Relaxed surfaces of WO5Li4 (P-1)

Miller indices refer to the conventional cell with roughly a = 5.1 Å, b = 7.7 Å, c = 5.1 Å, alpha = 101.8°, beta = 101.8°, gamma = 108.8°. A slab's termination, or an adsorbate's site, needn't be the most stable one. Unless it was free, the lattice is the bulk crystal's, which may come from another functional.

A (010) slab (32 Li, 40 O and 8 W atoms), relaxed in r2SCAN:
80
Lattice="6.4391 0 0 0.0549 7.8514 0 0 0 28.7346" pbc="T T F"
Li 4.763 0.155 7.698
O 6.131 4.314 7.908
O 2.944 0.399 7.964
Li 1.159 1.007 8.307
Li 4.298 4.848 8.288
O 5.699 1.541 8.437
O 2.442 5.458 8.507
Li 0.309 5.881 8.98
O 4.812 6.614 9.033
Li 3.43 2.014 9.083
O 1.558 2.621 9.211
W 6.198 3.13 9.234
W 2.938 6.976 9.31
O 4.387 3.563 9.767
O 1.17 7.515 9.756
Li 5.63 0.281 10.227
Li 2.406 4.16 10.18
O 3.559 0.715 10.602
O 0.346 4.627 10.553
Li 1.654 1.431 10.941
Li 4.915 5.315 10.932
O 3.067 6.099 11.114
O 6.234 2.169 11.184
Li 4.223 2.627 11.567
Li 1.001 6.512 11.585
O 5.466 7.083 11.944
O 2.216 3.155 11.966
W 0.427 3.649 12.383
W 3.705 7.644 12.384
O 1.805 0.224 12.602
O 5.041 4.164 12.621
Li 6.304 0.758 13.004
Li 3.081 4.681 13.014
O 4.216 1.302 13.238
O 1.009 5.214 13.188
Li 2.317 1.954 13.608
Li 5.563 5.858 13.599
O 3.639 6.495 13.842
O 0.391 2.573 13.884
Li 1.731 6.981 14.324
Li 4.932 3.155 14.41
O 3.024 3.642 14.893
O 6.271 7.564 14.851
Li 4.291 0.331 15.127
Li 1.1 4.279 15.135
O 2.392 0.984 15.497
O 5.653 4.922 15.547
Li 0.304 1.527 15.731
Li 3.582 5.455 15.721
O 4.803 2.062 16.132
O 1.621 5.972 16.113
W 2.958 2.493 16.35
W 6.236 6.488 16.351
O 1.196 3.053 16.791
O 4.447 6.981 16.768
Li 5.662 3.625 17.15
Li 2.44 7.51 17.168
O 0.374 0.116 17.55
O 3.596 4.038 17.62
Li 4.953 0.854 17.793
Li 1.747 4.821 17.802
O 3.049 1.571 18.133
O 6.317 5.51 18.182
Li 0.978 2.005 18.508
Li 4.257 5.977 18.554
O 5.493 2.621 18.978
O 2.275 6.573 18.967
W 3.725 3.16 19.425
W 0.464 7.007 19.5
O 5.105 7.516 19.524
Li 3.178 0.271 19.651
O 1.851 3.523 19.702
Li 6.354 4.256 19.755
O 4.221 4.679 20.228
O 0.909 0.744 20.297
Li 5.449 1.278 20.427
Li 2.365 5.289 20.447
O 3.664 1.886 20.77
O 0.532 5.823 20.827
Li 1.845 2.13 21.036

A (010) slab (16 Li, 20 O and 4 W atoms), relaxed in r2SCAN with the first 15 atoms held:
40
Lattice="5.0597 0 0 -0.9974 4.996 0 0 0 28.2295" pbc="T T F"
Li 0.615 4.894 11.556
O 4.008 3.707 11.953
W 2.469 2.68 12.393
O 0.958 1.544 12.611
Li 4.374 0.378 12.983
O 1.644 4.088 13.22
Li -0.058 3.018 13.592
O 3.311 1.929 13.862
Li 1.697 0.786 14.367
O -0.915 4.64 14.872
Li 2.453 3.55 15.142
O 0.752 2.481 15.515
Li 4.079 1.195 15.752
O 2.435 0.028 16.124
W -0.074 3.888 16.341
Li 2.86 3.805 7.671
O 1.512 2.557 7.908
Li -0.068 1.53 8.286
O 3.373 0.412 8.371
O 3.93 2.953 8.981
Li 0.569 3.907 9.054
W 2.46 1.725 9.282
O 0.949 0.645 9.692
Li 3.317 4.522 10.24
O 1.669 3.194 10.52
O 3.256 1.221 11.033
Li -0.041 2.194 11.006
O 3.438 2.826 16.671
Li 1.737 1.647 17.209
O 0.13 0.327 17.491
Li 2.43 4.393 17.845
O 0.679 3.332 18.092
Li 4.057 2.045 18.594
O 2.383 0.888 18.917
O 3.411 3.704 19.484
W -0.13 4.793 19.471
Li 1.661 2.557 19.795
O 0.009 1.197 20.192
Li 3.428 0.126 20.456
O 0.838 4.069 20.776

A (10-1) slab (48 Li, 60 O and 12 W atoms), relaxed in r2SCAN:
120
Lattice="7.7023 0 0 -2.3979 11.7351 0 0 0 26.6236" pbc="T T F"
O 4.378 3.886 7.384
O -0.704 9.777 7.397
Li 3.174 7.223 7.701
Li 3.362 2.092 8.104
Li 5.925 3.048 8.25
O 2.21 5.691 8.216
Li 6.054 8.046 8.158
O 4.813 11.525 8.275
O 4.756 6.507 8.422
Li 0.798 9.014 8.411
O 2.171 0.615 8.507
W 3.893 4.846 8.793
W -1.184 10.801 8.771
O 5.022 1.497 8.874
Li 1.065 3.991 8.906
O -0.028 7.347 8.886
Li 3.75 9.931 8.966
O 2.471 8.288 9.093
O -0.197 2.459 9.217
O 2.788 3.445 9.516
O 5.436 9.298 9.54
Li 3.749 0.078 9.677
Li 6.388 5.986 9.662
W 6.523 0.936 9.816
O 5.291 4.351 9.935
W 1.448 6.771 9.859
O 0.221 10.184 9.939
Li 1.592 1.764 10.11
Li 4.279 7.691 10.171
O 0.497 5.205 10.313
O 3.127 11.087 10.339
O 0.45 0.14 10.622
Li 4.332 2.679 10.634
O 3.096 6.008 10.603
Li -0.771 8.612 10.628
Li -0.666 3.564 10.896
Li 1.953 9.519 10.869
O 3.216 1.076 11.291
O 5.874 6.944 11.3
Li 4.809 10.222 11.333
O 6.09 1.76 11.418
Li 2.175 4.343 11.373
O 1.062 7.647 11.41
Li -0.323 11.021 11.746
Li 4.773 5.146 11.798
Li 5.035 0.185 12.107
O 1.144 2.746 12.112
O 3.794 8.613 12.11
Li -0.042 6.05 12.16
O 3.744 3.479 12.399
O -1.309 9.349 12.415
Li -0.037 1.018 12.557
Li 2.633 6.884 12.594
O 6.669 4.382 12.743
O 1.606 10.255 12.749
W 2.824 1.882 12.891
W 5.483 7.754 12.91
O 1.502 5.23 13.172
O 4.153 11.096 13.176
Li 5.467 2.833 13.312
Li 0.417 8.7 13.312
O 4.383 6.305 13.447
O 1.73 0.435 13.452
W 0.408 3.783 13.732
W 3.054 9.647 13.713
O 4.265 1.284 13.88
O -0.772 7.146 13.874
Li -1.798 10.517 14.029
Li 3.269 4.648 14.066
O 7.191 2.187 14.225
O 2.143 8.052 14.208
O 2.088 2.919 14.511
Li 5.899 5.481 14.516
O 4.743 8.787 14.513
Li 0.876 11.351 14.463
Li 6.162 0.52 14.826
Li 1.157 6.38 14.878
O 4.845 3.906 15.205
O -0.228 9.754 15.214
Li 1.057 1.323 15.25
O 0.017 4.59 15.332
Li 3.728 7.178 15.291
O 2.662 10.457 15.324
Li 3.898 2.101 15.728
Li -1.119 7.881 15.755
Li 6.603 2.987 15.989
O 2.782 5.525 16.002
Li 1.606 8.789 15.995
O -2.262 11.393 16.02
O 2.736 0.461 16.31
O 5.41 6.314 16.284
Li 1.641 3.902 16.514
Li 4.258 9.71 16.453
O 5.643 1.314 16.688
O 0.613 7.217 16.685
W 4.412 4.73 16.807
W -0.614 10.63 16.764
Li -0.517 5.588 16.947
Li 2.149 11.415 16.961
O 0.444 2.221 17.107
O 3.101 8.103 17.084
O 3.429 3.207 17.407
O -1.636 9.113 17.53
Li 2.168 1.675 17.718
O 5.913 4.169 17.749
Li 4.786 7.469 17.657
O 0.862 10.054 17.738
W 7.041 0.819 17.831
W 2.018 6.6 17.852
O 1.062 5.051 18.116
Li 0.037 8.387 18.213
O 3.781 10.893 18.201
O 3.724 5.876 18.348
Li 5.009 2.618 18.374
O -1.376 11.71 18.408
Li -0.13 3.573 18.52
Li 2.482 9.355 18.465
Li 5.363 10.177 18.923
O 6.557 1.78 19.239
O 1.538 7.624 19.226

A (11-1) slab (32 Li, 40 O and 8 W atoms), relaxed in r2SCAN:
80
Lattice="6.4391 0 0 0.0196 8.3046 0 0 0 27.4468" pbc="T T F"
O 1.31 5.197 7.431
O 1.031 0.942 7.52
Li 1.239 3.226 7.455
Li 1.24 7.166 7.491
O 3.016 3.329 8.087
O 3.041 7.055 8.082
Li 3.075 0.92 8.216
W 2.911 5.189 8.395
O 4.758 5.175 8.722
O 4.955 1.022 8.826
Li 4.755 3.098 8.939
Li 4.799 7.245 8.872
W 0.353 1.085 9.177
Li 0.158 5.156 9.25
O 0.309 2.946 9.349
O 0.293 7.394 9.477
O 2.1 1.032 9.998
Li 2.219 3.013 10.123
O 2.295 5.194 10.076
Li 2.341 7.364 10.196
Li 4.124 0.992 10.719
Li 4.267 5.263 10.79
O 4.309 7.281 10.839
O 4.145 3.093 10.903
O 6.154 0.899 11.27
O 6.142 5.387 11.341
Li 6.229 3.153 11.437
W 6.093 7.245 11.522
Li 1.591 1.066 12.02
O 1.486 7.274 12.013
O 1.73 3.15 12.12
Li 1.58 5.208 12.06
W 3.561 3.224 12.638
Li 3.422 7.239 12.675
O 3.515 5.068 12.79
O 3.473 1.203 12.852
O 5.332 3.143 13.32
O 5.522 7.328 13.255
Li 5.435 5.179 13.44
Li 5.526 1.13 13.47
Li 0.858 3.098 13.977
Li 0.969 7.354 14.006
O 1.052 1.086 14.127
O 0.882 5.205 14.192
O 2.911 3.026 14.595
O 2.888 7.465 14.656
W 2.823 1.005 14.809
Li 2.982 5.294 14.772
O 4.654 1.079 15.326
Li 4.793 3.162 15.427
O 4.917 5.259 15.433
Li 4.823 7.325 15.387
W 0.311 5.288 15.925
Li 0.155 1.075 16.01
O 0.262 7.146 16.105
O 0.231 3.329 16.177
O 2.239 1.136 16.544
O 2.095 5.252 16.608
Li 2.26 3.236 16.728
Li 2.137 7.27 16.656
Li 4.165 1.215 17.324
Li 4.063 5.169 17.251
O 4.284 3.197 17.449
O 4.109 7.339 17.371
O 6.111 5.139 17.969
O 6.075 1.283 18.098
Li 6.246 7.377 18.197
W 6.032 3.143 18.27
Li 1.629 1.131 18.508
O 1.429 3.206 18.621
Li 1.605 5.288 18.575
O 1.646 7.358 18.724
W 3.493 7.344 19.052
Li 3.31 3.308 19.231
O 3.368 0.9 19.36
O 3.362 5.478 19.365
O 5.353 3.287 19.927
Li 5.145 1.003 19.992
Li 5.164 5.367 19.956
O 5.094 7.337 20.016
